Relaxed structures: Si0.96875Sn0.03125/Si0.40625Ge0.59375 on Si(001)

Each layer is strained to the substrate's lattice, and an alloy is one quasirandom cell.

A superlattice of the two layers (Ge29Si66Sn), relaxed in r2SCAN:
96
Lattice="7.682 0 0 0 7.682 0 0 0 33.3979" pbc="T T T"
Si 7.663 0.005 0.7
Si 7.681 3.836 0.715
Si 3.842 3.861 0.702
Si 3.859 7.663 0.7
Si 1.92 0.002 2.012
Si 1.923 3.84 2.067
Si 5.759 3.845 2.073
Si 5.762 7.679 2.082
Si 1.924 1.889 3.393
Si 5.758 1.922 3.44
Si 1.918 5.794 3.391
Si 5.763 5.761 3.447
Si 0.023 1.897 4.773
Si 3.818 1.897 4.78
Si 0.024 5.785 4.779
Si 3.816 5.786 4.776
Si 0.118 3.84 6.073
Si 3.723 3.842 6.075
Si 0.003 0.002 6.184
Si 3.838 0 6.186
Si 1.919 3.841 7.543
Si 1.92 0.001 7.552
Si 5.762 0.001 7.56
Sn 5.762 3.841 7.55
Si 1.92 1.92 8.918
Si 1.919 5.763 8.918
Si 5.762 1.805 9.029
Si 5.762 5.878 9.029
Si 0.025 1.899 10.328
Si 3.816 1.901 10.325
Si 0.025 5.783 10.327
Si 3.816 5.781 10.324
Si 0.034 -0.001 11.709
Si 3.807 0 11.7
Si 0.001 3.842 11.666
Si 3.84 3.841 11.667
Si 5.756 0.001 13.021
Si 1.92 3.842 13.035
Si 5.762 3.84 13.033
Si 1.926 7.68 13.085
Si 1.923 1.93 14.411
Si 5.76 1.912 14.392
Si 1.926 5.752 14.417
Si 5.757 5.77 14.389
Si 7.674 5.785 15.749
Si 3.845 1.921 15.765
Si 7.679 1.897 15.753
Si 3.85 5.76 15.773
Si 3.827 0.003 17.129
Si 3.852 3.837 17.12
Ge 7.671 3.843 17.123
Si 0.015 7.679 17.132
Ge 5.76 0.017 18.535
Ge 1.949 3.843 18.533
Si 1.923 7.679 18.495
Ge 5.732 3.821 18.568
Ge 1.921 1.881 19.938
Si 5.76 1.911 19.966
Ge 1.949 5.801 19.952
Ge 5.734 5.767 20.003
Ge 3.864 1.905 21.375
Ge 7.658 1.909 21.384
Ge 0.017 5.77 21.408
Si 3.824 5.776 21.401
Ge 0.029 3.834 22.845
Ge 3.812 3.861 22.801
Ge 3.842 7.66 22.834
Ge 7.68 0.003 22.877
Si 1.938 0.025 24.251
Si 1.936 3.814 24.254
Ge 5.748 3.871 24.261
Si 5.743 7.654 24.256
Si 1.957 1.915 25.627
Ge 1.952 5.765 25.63
Ge 5.727 1.886 25.657
Si 5.73 5.796 25.661
Ge 0.038 1.885 27.04
Ge 7.661 5.799 27.044
Si 3.808 1.911 27.062
Si 3.859 5.772 27.065
Si 3.814 0.003 28.435
Si 3.843 3.839 28.4
Si 0.028 0 28.484
Ge 7.679 3.843 28.453
Ge 5.749 0.028 29.843
Ge 1.963 3.854 29.846
Si 1.935 7.671 29.837
Ge 5.718 3.812 29.859
Ge 1.931 1.894 31.255
Si 5.749 1.92 31.275
Ge 1.959 5.791 31.292
Ge 5.724 5.762 31.289
Ge 3.867 1.916 32.709
Ge 7.655 1.923 32.688
Si 3.846 5.767 32.733
Ge 7.677 5.76 32.713
